Relaxed crystal structures

MgMnP2O7 (C2), relaxed in r2SCAN+U:
{"group": "C2", "cell": {"a": 6.549, "b": 8.401, "c": 4.522, "beta": 102.93}, "sites": [["Mg", "2a", 0, 0, 0], ["Mn", "2a", 0, 0.3806, 0], ["P", "4c", 0.2156, 0.6793, 0.4088], ["O", "2b", 0, 0.6387, 0.5], ["O", "4c", 0.1258, 0.1858, 0.2889], ["O", "4c", 0.201, 0.8343, 0.2351], ["O", "4c", 0.2448, 0.5359, 0.2141]]}

LiWP2O7 (C2), relaxed in r2SCAN+U:
{"group": "C2", "cell": {"a": 6.678, "b": 8.475, "c": 4.521, "beta": 102.92}, "sites": [["Li", "2a", 0, 0, 0], ["W", "2a", 0, 0.3734, 0], ["P", "4c", 0.2074, 0.7075, 0.4119], ["O", "2b", 0, 0.7623, 0.5], ["O", "4c", 0.1356, 0.1885, 0.2873], ["O", "4c", 0.1829, 0.5525, 0.2463], ["O", "4c", 0.2454, 0.8468, 0.2163]]}

NaCrP2O7 (C2), relaxed in r2SCAN+U:
{"group": "C2", "cell": {"a": 6.613, "b": 8.198, "c": 4.47, "beta": 101.58}, "sites": [["Na", "2a", 0, 0, 0], ["Cr", "2a", 0, 0.3814, 0], ["P", "4c", 0.2084, 0.7195, 0.4159], ["O", "2b", 0, 0.7927, 0.5], ["O", "4c", 0.1373, 0.208, 0.2823], ["O", "4c", 0.1643, 0.5563, 0.2603], ["O", "4c", 0.234, 0.3524, 0.7897]]}
